Relaxed surfaces of YPtAs (P-6m2)

Miller indices refer to the conventional cell with roughly a = 4.2 Å, c = 3.9 Å. A slab's termination, or an adsorbate's site, needn't be the most stable one. Unless it was free, the lattice is the bulk crystal's, which may come from another functional.

A (10-11) slab (6 As, 6 Pt and 6 Y atoms), relaxed in r2SCAN with the first 6 atoms held:
18
Lattice="4.2526 0 0 2.1263 5.3576 0 0 0 29.5654" pbc="T T F"
Pt 4.253 0.864 13
Y 2.126 3.12 13.445
As 2.126 0.02 13.891
Pt 4.253 3.69 15.674
Y 4.253 0.589 16.12
As 2.126 2.846 16.566
Pt 2.126 0.551 8.051
As 2.126 4.813 8.067
Y 4.253 2.63 8.27
Pt 2.126 3.47 10.242
Y 2.126 0.274 10.801
As 4.253 2.557 11.221
Pt 2.126 1.163 18.355
Y 4.253 3.422 18.815
As 4.253 0.295 19.216
Pt 2.126 4.038 21.073
Y 2.126 0.971 21.323
As 4.253 3.13 21.886

A (11-22) slab (20 As, 20 Pt and 20 Y atoms), relaxed in r2SCAN:
60
Lattice="5.7641 0 0 0 14.7313 0 0 0 29.6536" pbc="T T F"
As 4.704 9.647 7.449
Y 1.573 10.89 7.902
Pt 4.452 12.018 8.001
As 2.699 13.601 8.589
As 2.914 6.203 9.047
Pt 3.073 8.675 9.083
Y 0.043 7.468 9.228
Y 5.559 14.556 9.252
Pt 2.777 1.115 9.456
As 1.028 2.604 10.206
Pt 1.343 4.996 10.494
Pt 1.473 12.36 10.466
Y 4.055 3.768 10.558
As 1.398 9.845 10.58
Y 4.25 11.009 10.571
Pt 5.583 1.269 11.927
Y 2.682 7.372 11.947
As 5.517 13.496 11.943
Y 2.62 0.021 11.986
As 5.498 6.144 11.968
Pt 5.604 8.602 12.008
Y 1.082 3.698 13.321
As 3.923 2.449 13.354
Pt 3.981 4.897 13.439
As 3.965 9.809 13.415
Y 1.111 11.077 13.386
Pt 3.981 12.281 13.417
Y 5.253 0.038 14.827
Pt 2.371 1.246 14.827
As 2.371 6.127 14.827
Y 5.253 7.362 14.827
Pt 2.371 8.584 14.827
As 2.371 13.501 14.827
Pt 0.762 4.897 16.215
As 0.778 9.809 16.238
Pt 0.762 12.281 16.237
As 0.819 2.449 16.299
Y 3.661 3.698 16.333
Y 3.632 11.077 16.267
Pt 4.903 8.602 17.646
Y 2.123 0.021 17.668
Pt 4.924 1.269 17.726
As 5.009 6.144 17.685
Y 2.061 7.372 17.707
As 4.99 13.496 17.71
Y 0.688 3.768 19.096
As 3.345 9.845 19.074
Y 0.493 11.009 19.083
Pt 3.399 4.996 19.16
Pt 3.27 12.36 19.187
As 3.715 2.604 19.448
Pt 1.966 1.115 20.197
Y 4.7 7.468 20.426
Y 4.948 14.556 20.401
As 1.829 6.203 20.606
Pt 1.67 8.675 20.571
As 2.044 13.601 21.065
Pt 0.291 12.018 21.652
Y 3.17 10.89 21.752
As 0.039 9.647 22.205

A (0001) slab (8 As, 8 Pt and 8 Y atoms), relaxed in r2SCAN:
24
Lattice="4.2526 0 0 0 7.3657 0 0 0 30.8645" pbc="T T F"
Y 0 7.226 8.143
As 2.126 1.353 9.211
As 0 4.833 9.528
Pt 0 2.399 9.721
Pt 2.126 6.184 9.818
Y 2.126 3.674 11.482
Y 0 0.028 11.603
As 2.126 1.257 13.379
As 0 4.914 13.438
Pt 0 2.462 13.62
Pt 2.126 6.161 13.58
Y 0 0.018 15.436
Y 2.126 3.701 15.429
Pt 2.126 6.144 17.244
Pt 0 2.478 17.285
As 2.126 1.231 17.427
As 0 4.94 17.486
Y 2.126 3.711 19.262
Y 0 7.357 19.383
Pt 0 2.501 21.046
Pt 2.126 6.082 21.144
As 2.126 1.15 21.336
As 0 5.036 21.653
Y 2.126 3.544 22.722

A (10-12) slab (18 As, 18 Pt and 18 Y atoms), relaxed in r2SCAN with the first 24 atoms held:
54
Lattice="8.3303 0 0 0 8.5051 0 0 0 30.7824" pbc="T T F"
As 3.812 2.126 12.237
As 3.812 6.379 12.237
Y 6.891 2.126 12.811
Y 6.891 6.379 12.811
Pt 1.641 2.126 13.384
Pt 1.641 6.379 13.384
As 0.555 0 13.958
As 0.555 4.253 13.958
Y 3.635 0 14.531
Y 3.635 4.253 14.531
Pt 6.715 0 15.104
Pt 6.715 4.253 15.104
As 5.629 2.126 15.678
As 5.629 6.379 15.678
Y 0.379 2.126 16.251
Y 0.379 6.379 16.251
Pt 3.458 2.126 16.825
Pt 3.458 6.379 16.825
As 2.373 0 17.398
As 2.373 4.253 17.398
Y 5.453 0 17.972
Y 5.453 4.253 17.972
Pt 0.202 0 18.545
Pt 0.202 4.253 18.545
Y 0.443 8.503 7.91
As 2.11 2.073 8.445
As 2.11 6.43 8.449
Pt 2.973 4.251 8.526
Pt 3.331 -0.001 8.95
Y 4.964 2.343 9.585
Y 4.965 6.161 9.585
Pt 8.287 2.068 9.908
Pt 8.287 6.435 9.911
As 6.862 -0.001 10.027
As 7.124 4.251 10.269
Y 1.785 4.251 11.059
Y 1.751 0 11.19
Pt 4.928 -0.001 11.548
Pt 5.099 4.253 11.857
As 7.417 6.378 19.013
As 7.373 2.128 19.098
Y 2.162 2.13 19.699
Y 2.294 6.376 19.789
Pt 5.177 2.128 20.326
Pt 5.311 6.379 20.253
As 4.344 4.332 21.167
As 4.338 8.429 21.154
Y 7.388 4.269 21.288
Y 7.388 8.489 21.285
Pt 1.922 0.041 21.822
Pt 1.926 4.207 21.822
As 0.792 6.378 22.359
As 0.74 2.126 22.65
Y 3.583 2.124 22.831
